Relaxed structures from a DFT study of Sn substituting for Al at the Σ5 (310)[001] symmetric tilt grain boundary in CsCl-type RuAl

They can include metastable forms and reference structures, such as a clean host or a free molecule. Learned potentials proposed many of the starting structures, and made any amorphous part.

A bicrystal and its third vector (Al77Ru78Sn), relaxed in r2SCAN:
156
Lattice="8.9491 0 0 0 9.4332 0.0059 0 0.0158 25.1255" pbc="T T T"
Ru 1.493 8.679 0.612
Ru 4.476 8.679 0.613
Ru 7.459 8.679 0.612
Al 0.001 4.094 0.859
Al 2.985 4.094 0.859
Al 5.966 4.094 0.859
Ru 1.493 5.92 1.695
Ru 4.476 5.921 1.697
Ru 7.458 5.92 1.695
Al 0.001 0.979 1.962
Al 2.984 0.98 1.962
Al 5.968 0.98 1.962
Ru 1.493 2.959 2.539
Ru 4.476 2.958 2.539
Ru 7.459 2.959 2.539
Al 0.001 7.75 2.632
Al 2.984 7.75 2.632
Al 5.968 7.75 2.632
Al 0.001 4.802 3.626
Al 2.984 4.801 3.626
Al 5.968 4.801 3.626
Ru 1.493 0.102 3.687
Ru 4.476 0.102 3.686
Ru 7.459 0.102 3.687
Al 0.001 2.031 4.539
Al 2.984 2.031 4.539
Al 5.968 2.031 4.539
Ru 1.493 6.713 4.484
Ru 4.476 6.712 4.484
Ru 7.459 6.713 4.484
Ru 1.492 3.871 5.495
Ru 4.476 3.87 5.496
Ru 7.459 3.871 5.495
Al 2.986 8.549 5.549
Al 5.966 8.549 5.549
Al 0.001 8.548 5.551
Ru 1.492 1.04 6.429
Ru 4.476 1.041 6.428
Ru 7.459 1.04 6.429
Al 0.001 5.8 6.372
Al 2.984 5.799 6.37
Al 5.968 5.799 6.37
Al 0.001 2.882 7.4
Al 2.984 2.881 7.398
Al 5.968 2.881 7.398
Ru 1.498 7.629 7.413
Ru 4.476 7.627 7.419
Ru 7.454 7.629 7.413
Ru 1.496 4.818 8.237
Ru 4.476 4.822 8.234
Ru 7.456 4.818 8.237
Al 0.001 0.126 8.307
Al 2.988 0.13 8.305
Al 5.964 0.13 8.305
Al 0.001 6.602 9.265
Al 2.988 6.604 9.304
Al 5.964 6.604 9.304
Ru 1.489 1.983 9.372
Ru 4.476 1.988 9.372
Ru 7.462 1.983 9.372
Al 0.001 3.946 10.01
Al 2.992 3.941 10.009
Al 5.96 3.941 10.009
Ru 1.501 8.496 10.179
Ru 4.476 8.498 10.19
Ru 7.45 8.496 10.179
Al 0.001 0.812 11.069
Al 2.988 0.828 11.053
Al 5.963 0.828 11.053
Ru 1.508 5.579 11.356
Ru 4.476 5.61 11.356
Ru 7.443 5.579 11.356
Al 0.001 7.529 11.803
Al 2.991 7.645 11.946
Al 5.961 7.645 11.946
Ru 0.001 2.956 12.241
Ru 3.018 2.954 12.247
Ru 5.934 2.954 12.247
Ru 4.476 0.81 13.196
Ru 1.525 0.899 13.19
Ru 7.426 0.899 13.19
Al 0.001 5.398 13.44
Al 2.994 5.42 13.443
Al 5.957 5.42 13.443
Ru 1.504 3.578 14.247
Ru 7.447 3.577 14.247
Ru 4.476 3.569 14.262
Sn 0.001 8.438 14.34
Al 3.024 8.47 14.529
Al 5.928 8.47 14.529
Al 2.991 1.738 15.227
Al 5.96 1.738 15.227
Al 0.001 1.78 15.239
Ru 1.515 6.474 15.21
Ru 4.476 6.491 15.197
Ru 7.436 6.474 15.21
Al 0.001 4.637 16.228
Al 2.991 4.635 16.233
Al 5.96 4.635 16.233
Ru 1.499 9.366 16.262
Ru 4.476 9.368 16.28
Ru 7.452 9.366 16.262
Ru 1.497 2.747 17.091
Ru 4.476 2.746 17.091
Ru 7.454 2.747 17.091
Al 0.001 7.437 17.175
Al 2.985 7.444 17.158
Al 5.966 7.444 17.158
Al 0.001 0.904 18.138
Al 2.982 0.906 18.147
Al 5.969 0.906 18.147
Ru 1.494 5.583 18.111
Ru 4.476 5.588 18.112
Ru 7.457 5.583 18.111
Al 0.001 3.661 18.978
Al 2.986 3.661 18.983
Al 5.966 3.661 18.983
Ru 1.494 8.424 19.037
Ru 4.476 8.422 19.039
Ru 7.457 8.424 19.037
Ru 1.491 1.832 20.014
Ru 4.476 1.831 20.016
Ru 7.46 1.832 20.014
Al 0.001 6.574 20.004
Al 2.983 6.574 20.006
Al 5.968 6.574 20.006
Ru 1.492 4.634 20.852
Ru 4.476 4.636 20.852
Ru 7.459 4.634 20.852
Al 0.001 9.34 20.909
Al 2.984 9.34 20.91
Al 5.967 9.34 20.91
Al 0.001 2.851 21.906
Al 2.984 2.85 21.904
Al 5.967 2.85 21.904
Ru 1.492 7.473 21.968
Ru 4.476 7.472 21.971
Ru 7.459 7.473 21.968
Al 0.001 5.51 22.625
Al 2.983 5.509 22.625
Al 5.968 5.509 22.625
Ru 1.493 0.979 22.789
Ru 4.476 0.979 22.79
Ru 7.459 0.979 22.789
Al 0.001 8.659 23.619
Al 2.984 8.659 23.62
Al 5.968 8.659 23.62
Ru 1.493 3.84 23.958
Ru 4.476 3.841 23.957
Ru 7.459 3.84 23.958
Al 0.001 1.809 24.564
Al 2.984 1.81 24.564
Al 5.967 1.81 24.564
Ru 0.001 6.567 24.822
Ru 2.987 6.567 24.822
Ru 5.964 6.567 24.822

A bicrystal and its third vector (Al25Ru26Sn), relaxed in r2SCAN:
52
Lattice="2.983 0 0 0 9.4332 0.0111 0 0.0294 25.2432" pbc="T T T"
Ru 1.493 8.681 0.62
Al 0.001 4.094 0.868
Ru 1.493 5.92 1.702
Al 0.001 0.981 1.969
Ru 1.493 2.961 2.548
Al 0.001 7.751 2.641
Al 0.001 4.805 3.636
Ru 1.493 0.103 3.694
Al 0.001 2.031 4.546
Ru 1.493 6.715 4.495
Ru 1.493 3.868 5.503
Al 0.001 8.554 5.554
Ru 1.493 1.044 6.439
Al 0.001 5.798 6.378
Al 0.001 2.88 7.413
Ru 1.493 7.632 7.416
Ru 1.493 4.817 8.243
Al 0.001 0.135 8.315
Al 0.001 6.605 9.275
Ru 1.493 1.982 9.391
Al 0.001 3.933 10.017
Ru 1.493 8.52 10.189
Al 0.001 0.851 11.117
Ru 1.493 5.562 11.376
Al 0.001 7.534 11.816
Ru 0.001 3.022 12.296
Ru 1.493 1.011 13.283
Al 0.001 5.467 13.515
Ru 1.493 3.639 14.323
Sn 0.001 8.462 14.417
Al 0.001 1.838 15.362
Ru 1.493 6.474 15.368
Al 0.001 4.638 16.354
Ru 1.493 9.402 16.368
Ru 1.493 2.772 17.224
Al 0.001 7.479 17.311
Ru 1.493 5.609 18.24
Al 0.001 0.923 18.258
Al 0.001 3.69 19.111
Ru 1.493 8.452 19.169
Ru 1.493 1.859 20.132
Al 0.001 6.6 20.134
Ru 1.493 4.659 20.982
Al 0.001 9.373 21.038
Al 0.001 2.873 22.029
Ru 1.493 7.502 22.091
Al 0.001 5.538 22.751
Ru 1.493 1.005 22.917
Al 0.001 8.685 23.745
Ru 1.493 3.867 24.085
Al 0.001 1.838 24.69
Ru 0.001 6.595 24.948
